Relaxed point defects in Si3N4 (P63/m)

Each is one defect in a periodic cell, named by the atoms that it adds and removes. Nearby atoms may have rearranged, and its site needn't be the most stable one. Unless it was free, the lattice is the bulk crystal's, which may come from another functional.

Mn in place of one Si atom (MnN48Si35, charge +3, atomic moments summing to 1.8 μB), loosely relaxed in r2SCAN:
84
Lattice="3.8028 -6.5866 5.8114 -7.6056 0 5.8114 -3.8028 -6.5866 -5.8114" pbc="T T T"
N -2.774 -8.782 -2.176
N -6.187 -6.378 -2.178
N -2.427 -4.618 -2.164
N -1.017 -11.013 -0.757
Si -3.602 -9.256 -0.732
N -5.178 -8.557 -0.727
N -9.018 -6.792 -0.729
N -1.413 -6.793 -0.724
Si -6.208 -5.432 -0.718
Si -1.596 -5.068 -0.708
N -4.824 -4.393 -0.714
N -1.378 -1.978 -0.729
Mn -0.219 -10.501 0.728
N -7.605 -8.775 0.718
N -2.785 -8.785 0.727
N 0.006 -8.764 0.721
Si -6.007 -8.098 0.724
Si -8.997 -7.739 0.725
Si -1.446 -7.708 0.729
N -6.193 -6.378 0.726
N -2.427 -4.612 0.735
Si -4.011 -3.917 0.743
N -3.799 -2.196 0.735
Si -2.197 -1.531 0.727
Si -2.47 -12.052 2.178
Si -5.409 -11.664 2.161
N -3.811 -10.977 2.176
N -1.021 -11.012 2.212
Si -3.605 -9.253 2.182
N -5.185 -8.559 2.178
N -9.022 -6.795 2.181
N -1.409 -6.792 2.181
Si -6.21 -5.438 2.18
Si 1.396 -5.427 2.176
Si -9.181 -5.083 2.224
Si -1.598 -5.065 2.183
N -7.604 -4.392 2.184
N -4.827 -4.402 2.184
N 0.004 -4.394 2.176
Si -7.383 -2.669 2.18
Si 0.215 -2.667 2.178
N -1.371 -1.974 2.18
N -6.229 -11.199 3.62
Si -7.792 -10.48 3.585
N -2.776 -8.778 3.626
N 0.005 -8.773 3.603
Si -6.001 -8.091 3.632
Si 1.613 -8.104 3.629
Si -9.003 -7.739 3.636
Si -1.391 -7.737 3.631
N -6.199 -6.378 3.632
N 1.428 -6.378 3.63
N -2.426 -4.614 3.632
Si -4.013 -3.927 3.631
N -6.586 -2.178 3.632
N -3.8 -2.193 3.632
Si -2.193 -1.522 3.63
Si -5.2 -1.153 3.627
Si -0.184 -10.482 3.679
N -7.605 -8.771 3.655
Si -5.378 -11.668 5.043
N -3.8 -10.979 5.089
Si -3.581 -9.255 5.084
N -5.172 -8.565 5.079
N -1.395 -6.796 5.082
Si 1.335 -5.467 5.085
Si -6.214 -5.431 5.079
Si -1.608 -5.076 5.08
N -7.605 -4.392 5.091
N -4.824 -4.404 5.08
N -0.006 -4.393 5.079
Si -7.392 -2.665 5.086
N -6.211 -11.196 6.539
N -2.78 -8.766 6.536
Si -5.941 -8.08 6.537
Si -1.385 -7.742 6.536
N -6.19 -6.38 6.536
N 1.412 -6.387 6.538
N -2.429 -4.612 6.529
Si -4.013 -3.912 6.521
N -6.584 -2.179 6.537
N -5.172 -8.569 7.99
N -1.396 -6.793 7.987
N -4.818 -4.398 7.977

Mn in place of one Si atom (MnN48Si35, charge +1, atomic moments summing to 1.9 μB), relaxed in r2SCAN:
84
Lattice="3.8028 -6.5866 5.8114 -7.6056 0 5.8114 -3.8028 -6.5866 -5.8114" pbc="T T T"
N -2.779 -8.773 -2.177
N -6.202 -6.389 -2.173
N -2.42 -4.61 -2.162
N -1.027 -11.027 -0.786
Si -3.597 -9.268 -0.732
N -5.172 -8.557 -0.724
N -9.024 -6.791 -0.728
N -1.417 -6.789 -0.725
Si -6.221 -5.436 -0.721
Si -1.583 -5.058 -0.711
N -4.823 -4.409 -0.712
N -1.373 -1.975 -0.729
Mn -0.236 -10.477 0.726
N -7.604 -8.777 0.728
N -2.77 -8.79 0.727
N 0.012 -8.739 0.724
Si -6.012 -8.105 0.725
Si -8.988 -7.742 0.725
Si -1.433 -7.707 0.729
N -6.196 -6.382 0.728
N -2.426 -4.614 0.734
Si -4.012 -3.911 0.738
N -3.8 -2.197 0.722
Si -2.206 -1.531 0.726
Si -2.456 -12.048 2.183
Si -5.398 -11.659 2.163
N -3.805 -10.981 2.175
N -1.027 -11.031 2.237
Si -3.597 -9.267 2.183
N -5.174 -8.555 2.177
N -9.026 -6.791 2.181
N -1.415 -6.789 2.183
Si -6.219 -5.433 2.178
Si 1.384 -5.423 2.177
Si -9.183 -5.073 2.215
Si -1.589 -5.057 2.185
N -7.604 -4.391 2.178
N -4.824 -4.408 2.182
N 0.003 -4.391 2.181
Si -7.382 -2.676 2.181
Si 0.213 -2.674 2.177
N -1.372 -1.974 2.181
N -6.225 -11.197 3.616
Si -7.797 -10.487 3.593
N -7.602 -8.773 3.643
N -2.776 -8.773 3.628
N 0.003 -8.779 3.615
Si -6.007 -8.096 3.627
Si 1.599 -8.109 3.631
Si -8.993 -7.743 3.633
Si -1.383 -7.743 3.635
N -6.197 -6.378 3.632
N 1.407 -6.386 3.623
N -2.428 -4.613 3.632
Si -4.013 -3.91 3.631
N -6.584 -2.177 3.633
N -3.802 -2.194 3.634
Si -2.209 -1.529 3.634
Si -5.184 -1.157 3.628
Si -0.192 -10.492 3.671
Si -5.381 -11.661 5.05
N -3.801 -10.978 5.084
Si -3.581 -9.263 5.083
N -5.169 -8.557 5.077
N -1.406 -6.794 5.083
Si 1.347 -5.459 5.08
Si -6.218 -5.423 5.077
Si -1.6 -5.07 5.082
N -7.6 -4.39 5.089
N -4.82 -4.407 5.08
N -0.004 -4.396 5.087
Si -7.39 -2.672 5.086
N -6.208 -11.192 6.538
N -2.781 -8.764 6.537
Si -5.947 -8.077 6.535
Si -1.378 -7.744 6.536
N -6.185 -6.375 6.534
N 1.412 -6.389 6.537
N -2.43 -4.614 6.531
Si -4.012 -3.905 6.525
N -6.584 -2.175 6.539
N -5.169 -8.56 7.991
N -1.405 -6.793 7.987
N -4.82 -4.406 7.976

Mn in place of one Si atom (MnN48Si35, charge -1, atomic moments summing to 3.6 μB), loosely relaxed in r2SCAN:
84
Lattice="3.8028 -6.5866 5.8114 -7.6056 0 5.8114 -3.8028 -6.5866 -5.8114" pbc="T T T"
N -2.79 -8.75 -2.179
N -6.254 -6.42 -2.154
N -2.405 -4.595 -2.174
N -1.125 -11.031 -0.895
Si -3.584 -9.277 -0.726
N -5.172 -8.565 -0.723
N -9.006 -6.792 -0.733
N -1.428 -6.774 -0.732
Si -6.207 -5.443 -0.724
Si -1.585 -5.052 -0.725
N -4.793 -4.447 -0.679
N -1.373 -1.962 -0.731
Mn -0.233 -10.49 0.728
N -7.604 -8.778 0.713
N -2.775 -8.765 0.725
N 0.031 -8.651 0.726
Si -6.009 -8.11 0.728
Si -8.981 -7.727 0.727
Si -1.386 -7.716 0.727
N -6.194 -6.388 0.737
N -2.404 -4.596 0.737
Si -3.996 -3.918 0.743
N -3.798 -2.2 0.732
Si -2.211 -1.508 0.723
Si -2.459 -12.035 2.208
Si -5.416 -11.656 2.174
N -3.835 -10.984 2.165
Si -3.585 -9.277 2.178
N -5.172 -8.56 2.178
N -9.001 -6.791 2.187
N -1.433 -6.779 2.188
Si -6.207 -5.44 2.186
Si 1.392 -5.426 2.175
Si -9.164 -5.057 2.187
Si -1.581 -5.058 2.187
N -7.564 -4.389 2.215
N -4.803 -4.426 2.184
N 0.009 -4.383 2.184
Si -7.381 -2.676 2.183
Si 0.214 -2.666 2.18
N -1.374 -1.967 2.177
N -1.114 -11.051 2.349
N -6.228 -11.199 3.628
Si -7.83 -10.51 3.61
N -7.603 -8.785 3.622
N -2.784 -8.758 3.627
N -0.008 -8.805 3.645
Si -6.011 -8.116 3.635
Si 1.579 -8.125 3.618
Si -1.376 -7.75 3.627
Si -8.983 -7.742 3.637
N -6.188 -6.387 3.638
N 1.345 -6.415 3.598
N -2.427 -4.612 3.634
Si -4.009 -3.915 3.627
N -6.577 -2.172 3.637
N -3.803 -2.207 3.622
Si -2.213 -1.535 3.638
Si -5.175 -1.154 3.632
Si -0.219 -10.529 3.658
Si -5.364 -11.644 5.076
N -3.764 -10.976 5.054
Si -3.579 -9.264 5.079
N -5.153 -8.547 5.08
N -1.419 -6.8 5.083
Si -6.216 -5.423 5.08
Si 1.345 -5.447 5.051
Si -1.607 -5.076 5.087
N -7.596 -4.382 5.095
N -4.822 -4.399 5.066
N -0.032 -4.398 5.086
Si -7.393 -2.664 5.086
N -6.086 -11.186 6.538
N -2.773 -8.772 6.537
Si -5.984 -8.083 6.535
Si -1.376 -7.747 6.536
N -6.154 -6.355 6.528
N 1.377 -6.379 6.534
N -2.447 -4.628 6.53
Si -4.018 -3.907 6.518
N -6.584 -2.162 6.539
N -4.819 -4.405 7.95
N -5.152 -8.546 7.991
N -1.417 -6.796 7.987

Mn in place of one Si atom (MnN48Si35, charge -3, atomic moments summing to 3.8 μB), loosely relaxed in r2SCAN:
84
Lattice="3.8028 -6.5866 5.8114 -7.6056 0 5.8114 -3.8028 -6.5866 -5.8114" pbc="T T T"
N -2.782 -8.731 -2.171
N -6.199 -6.415 -2.184
N -2.34 -4.586 -2.132
N -1.125 -10.996 -0.826
Si -6.152 -5.421 -0.753
N -4.73 -4.462 -0.76
Si -3.569 -9.261 -0.708
N -5.175 -8.577 -0.731
N -8.966 -6.811 -0.742
N -1.399 -6.773 -0.718
Si -1.553 -5.06 -0.705
N -1.352 -1.946 -0.719
N -7.577 -8.768 0.719
N -2.8 -8.703 0.713
Si -8.95 -7.713 0.74
Si -1.356 -7.736 0.739
N -6.157 -6.386 0.719
N -2.375 -4.588 0.748
Si -3.972 -3.93 0.677
N -3.787 -2.201 0.731
Si -2.203 -1.502 0.728
N 0.02 -8.65 0.762
Si -5.953 -8.123 0.76
Mn -0.251 -10.648 1.036
N -3.999 -11.053 2.133
Si -2.583 -12.008 2.208
Si -3.381 -9.432 2.209
N -5.117 -8.606 2.187
N -8.971 -6.797 2.207
N -1.424 -6.766 2.203
Si -6.186 -5.439 2.174
Si 1.41 -5.421 2.184
Si -9.177 -5.051 2.191
Si -1.568 -5.06 2.198
N -7.543 -4.394 2.224
N -4.779 -4.419 2.15
N 0.022 -4.375 2.198
Si -7.387 -2.684 2.192
Si 0.235 -2.659 2.192
N -1.363 -1.975 2.177
N -1.696 -10.59 2.435
Si -0.204 -10.511 3.432
N -7.58 -8.78 3.629
Si -5.965 -8.139 3.62
Si 1.578 -8.116 3.626
Si -1.373 -7.734 3.648
N -6.144 -6.39 3.633
N 1.37 -6.398 3.614
N -2.42 -4.611 3.643
Si -3.999 -3.912 3.607
N -6.574 -2.185 3.649
N -3.791 -2.204 3.605
Si -2.199 -1.534 3.636
Si -5.175 -1.172 3.636
N -6.278 -11.252 3.655
Si -7.846 -10.498 3.684
N -0.001 -8.769 3.672
N -2.84 -8.63 3.69
Si -8.953 -7.74 3.657
N -3.735 -10.972 5.019
Si -5.344 -11.657 5.081
Si -3.592 -9.247 5.09
N -5.175 -8.568 5.105
N -1.391 -6.785 5.111
Si -6.189 -5.43 5.082
Si 1.375 -5.417 5.068
Si -1.604 -5.069 5.104
N -7.564 -4.384 5.128
N -4.826 -4.364 5.053
N -0.032 -4.386 5.097
Si -7.38 -2.668 5.101
N -6.03 -11.238 6.525
N -2.772 -8.781 6.549
Si -6.031 -8.102 6.547
Si -1.375 -7.763 6.537
N -6.097 -6.343 6.535
N -2.517 -4.678 6.518
Si -4.038 -3.885 6.527
N -6.563 -2.153 6.548
N 1.39 -6.372 6.554
N -5.144 -8.536 8.003
N -1.46 -6.833 7.993
Si -1.733 -5.115 7.992
N -4.825 -4.368 7.979

Mn in place of one Si atom (MnN48Si35, charge -2, atomic moments summing to 4.5 μB), loosely relaxed in r2SCAN:
84
Lattice="3.8028 -6.5866 5.8114 -7.6056 0 5.8114 -3.8028 -6.5866 -5.8114" pbc="T T T"
N -2.797 -8.742 -2.176
N -2.393 -4.584 -2.181
Si -4.021 -3.95 -2.155
N -6.274 -6.437 -2.144
N -1.159 -11.041 -0.953
Si -3.578 -9.282 -0.72
N -5.174 -8.573 -0.723
N -8.989 -6.811 -0.745
N -1.455 -6.76 -0.738
Si -6.199 -5.445 -0.727
Si -1.583 -5.045 -0.733
N -4.777 -4.461 -0.666
N -1.375 -1.956 -0.737
Mn -0.279 -10.52 0.73
N -7.598 -8.779 0.707
N -2.789 -8.744 0.727
N 0.025 -8.561 0.739
Si -6.005 -8.111 0.73
Si -8.975 -7.724 0.727
Si -1.378 -7.699 0.731
N -6.189 -6.39 0.739
N -2.389 -4.578 0.738
Si -3.988 -3.92 0.744
N -3.799 -2.201 0.733
Si -2.212 -1.505 0.72
Si -2.46 -12.04 2.216
Si -5.419 -11.66 2.178
N -3.842 -10.99 2.157
Si -3.583 -9.282 2.175
N -5.176 -8.565 2.183
N -8.98 -6.808 2.199
N -1.47 -6.763 2.201
Si -6.202 -5.44 2.188
Si 1.407 -5.418 2.175
Si -9.158 -5.07 2.171
Si -1.574 -5.05 2.19
N -7.553 -4.39 2.226
N -4.792 -4.435 2.184
N 0.016 -4.376 2.186
Si -7.389 -2.679 2.18
Si 0.217 -2.659 2.182
N -1.374 -1.965 2.176
N -1.146 -11.068 2.408
N -6.221 -11.208 3.631
Si -7.825 -10.514 3.616
N -7.599 -8.787 3.626
N -2.794 -8.752 3.627
Si -6.011 -8.118 3.645
Si 1.568 -8.13 3.606
Si -1.382 -7.751 3.622
Si -8.978 -7.746 3.648
N -6.179 -6.386 3.641
N 1.319 -6.425 3.583
N -2.42 -4.6 3.638
Si -4.004 -3.915 3.623
N -6.578 -2.173 3.633
N -3.801 -2.214 3.606
Si -2.215 -1.54 3.64
Si -5.172 -1.162 3.625
N -0.016 -8.808 3.661
N -3.751 -10.978 5.04
Si 1.345 -5.452 5.038
Si -5.355 -11.66 5.091
Si -3.587 -9.267 5.078
N -5.154 -8.542 5.087
N -1.427 -6.802 5.084
Si -6.206 -5.414 5.081
Si -1.607 -5.077 5.089
N -7.591 -4.376 5.097
N -4.818 -4.384 5.058
N -0.038 -4.402 5.089
Si -7.393 -2.657 5.084
N -6.046 -11.249 6.537
N -2.773 -8.778 6.536
Si -6.011 -8.064 6.536
Si -1.38 -7.751 6.533
N 1.369 -6.381 6.532
N -6.101 -6.321 6.525
N -2.45 -4.635 6.529
Si -4.015 -3.904 6.515
N -6.585 -2.155 6.538
N -4.811 -4.39 7.944
N -5.152 -8.54 7.987
N -1.421 -6.802 7.982

Mn in place of one Si atom (MnN48Si35, atomic moments summing to 2.8 μB), relaxed in r2SCAN:
84
Lattice="3.8028 -6.5866 5.8114 -7.6056 0 5.8114 -3.8028 -6.5866 -5.8114" pbc="T T T"
N -2.782 -8.762 -2.179
N -6.22 -6.398 -2.158
N -2.415 -4.602 -2.157
N -1.053 -11.01 -0.882
Si -3.588 -9.27 -0.73
N -5.17 -8.56 -0.723
N -9.018 -6.794 -0.735
N -1.423 -6.785 -0.726
Si -6.219 -5.434 -0.714
Si -1.583 -5.059 -0.711
N -4.816 -4.416 -0.675
N -1.368 -1.964 -0.729
Mn -0.276 -10.533 0.726
N -7.603 -8.778 0.713
N -2.772 -8.784 0.727
N 0.001 -8.718 0.726
Si -6.01 -8.107 0.726
Si -8.984 -7.735 0.725
Si -1.401 -7.724 0.73
N -6.199 -6.385 0.735
N -2.415 -4.602 0.74
N -3.792 -2.188 0.735
Si -2.2 -1.508 0.726
Si -4.003 -3.907 0.753
Si -2.432 -12.029 2.206
Si -5.394 -11.657 2.164
N -3.806 -10.983 2.176
Si -3.589 -9.269 2.183
N -5.169 -8.556 2.175
N -9.019 -6.791 2.184
N -1.425 -6.787 2.187
Si -6.221 -5.434 2.182
Si 1.391 -5.429 2.166
Si -9.194 -5.069 2.205
Si -1.582 -5.061 2.187
N -7.603 -4.392 2.185
N -4.82 -4.413 2.189
N 0.009 -4.389 2.181
Si -7.392 -2.676 2.178
Si 0.216 -2.671 2.178
N -1.368 -1.964 2.181
N -1.051 -11.016 2.333
N -6.222 -11.196 3.61
Si -7.805 -10.488 3.569
N -7.6 -8.773 3.611
N -2.784 -8.764 3.634
Si -6.008 -8.104 3.627
Si 1.592 -8.113 3.627
Si -8.987 -7.742 3.635
Si -1.381 -7.745 3.634
N -6.195 -6.381 3.633
N 1.39 -6.396 3.607
N -2.421 -4.609 3.634
Si -4.008 -3.914 3.63
N -6.583 -2.177 3.629
N -3.8 -2.201 3.629
Si -2.209 -1.528 3.638
Si -5.18 -1.159 3.627
Si -0.201 -10.494 3.695
N 0.001 -8.781 3.651
Si -5.391 -11.658 5.058
N -3.8 -10.979 5.084
Si -3.589 -9.263 5.085
N -5.174 -8.561 5.079
N -1.41 -6.794 5.086
Si -6.218 -5.429 5.08
Si 1.372 -5.442 5.055
Si -1.591 -5.07 5.082
N -7.597 -4.388 5.091
N -4.818 -4.411 5.07
N -0.003 -4.397 5.081
Si -7.39 -2.67 5.085
N -6.207 -11.226 6.537
N -2.78 -8.766 6.538
Si -5.998 -8.104 6.534
Si -1.378 -7.745 6.536
N -6.186 -6.38 6.528
N 1.434 -6.363 6.536
N -2.423 -4.613 6.527
Si -4.007 -3.908 6.509
N -6.583 -2.17 6.537
N -4.815 -4.41 7.94
N -5.174 -8.564 7.988
N -1.407 -6.794 7.986

Mn in place of one Si atom (MnN48Si35, charge +2, atomic moments summing to 1.1 μB), loosely relaxed in r2SCAN:
84
Lattice="3.8028 -6.5866 5.8114 -7.6056 0 5.8114 -3.8028 -6.5866 -5.8114" pbc="T T T"
N -2.778 -8.778 -2.175
N -6.19 -6.384 -2.179
N -2.425 -4.615 -2.164
N -1.021 -11.015 -0.76
Si -3.602 -9.262 -0.73
N -5.177 -8.558 -0.725
N -9.018 -6.793 -0.728
N -1.414 -6.79 -0.723
Si -6.21 -5.435 -0.721
Si -1.587 -5.06 -0.707
N -4.823 -4.4 -0.716
N -1.374 -1.977 -0.732
Mn -0.22 -10.494 0.728
N -7.605 -8.775 0.739
N -2.785 -8.781 0.728
N 0.008 -8.755 0.724
Si -6.009 -8.101 0.726
Si -8.994 -7.741 0.727
Si -1.445 -7.707 0.73
N -6.193 -6.38 0.725
N -2.426 -4.612 0.735
Si -4.01 -3.913 0.738
N -3.799 -2.197 0.711
Si -2.201 -1.534 0.724
Si -2.472 -12.052 2.179
Si -5.407 -11.666 2.159
N -3.814 -10.98 2.179
N -1.026 -11.015 2.214
Si -3.603 -9.26 2.183
N -5.181 -8.558 2.181
N -9.024 -6.792 2.184
N -1.411 -6.789 2.182
Si -6.21 -5.435 2.176
Si 1.385 -5.422 2.179
Si -9.178 -5.078 2.222
Si -1.59 -5.057 2.185
N -7.603 -4.393 2.175
N -4.825 -4.402 2.181
N 0.004 -4.392 2.181
Si -7.38 -2.674 2.179
Si 0.213 -2.675 2.177
N -1.372 -1.976 2.179
N -6.229 -11.202 3.618
Si -7.795 -10.484 3.59
N -2.775 -8.777 3.628
N 0.005 -8.775 3.601
Si -6.001 -8.091 3.631
Si 1.612 -8.103 3.629
Si -9.004 -7.74 3.637
Si -1.39 -7.736 3.631
N -6.196 -6.377 3.631
N 1.421 -6.38 3.63
N -2.429 -4.614 3.632
Si -4.014 -3.913 3.631
N -6.583 -2.178 3.63
N -3.8 -2.194 3.633
Si -2.204 -1.531 3.631
Si -5.185 -1.16 3.627
Si -0.187 -10.486 3.674
N -7.604 -8.772 3.656
Si -5.376 -11.668 5.044
N -3.8 -10.981 5.085
Si -3.579 -9.261 5.084
N -5.169 -8.562 5.079
N -1.399 -6.794 5.081
Si 1.333 -5.463 5.086
Si -6.219 -5.424 5.078
Si -1.606 -5.072 5.081
N -7.604 -4.391 5.083
N -4.823 -4.402 5.081
N -0.007 -4.394 5.091
Si -7.39 -2.672 5.084
N -6.209 -11.193 6.538
N -2.779 -8.766 6.536
Si -5.942 -8.076 6.536
Si -1.379 -7.744 6.533
N -6.189 -6.376 6.536
N 1.411 -6.39 6.538
N -2.433 -4.615 6.53
Si -4.015 -3.908 6.525
N -6.584 -2.178 6.537
N -5.168 -8.565 7.99
N -1.396 -6.795 7.986
N -4.821 -4.4 7.98
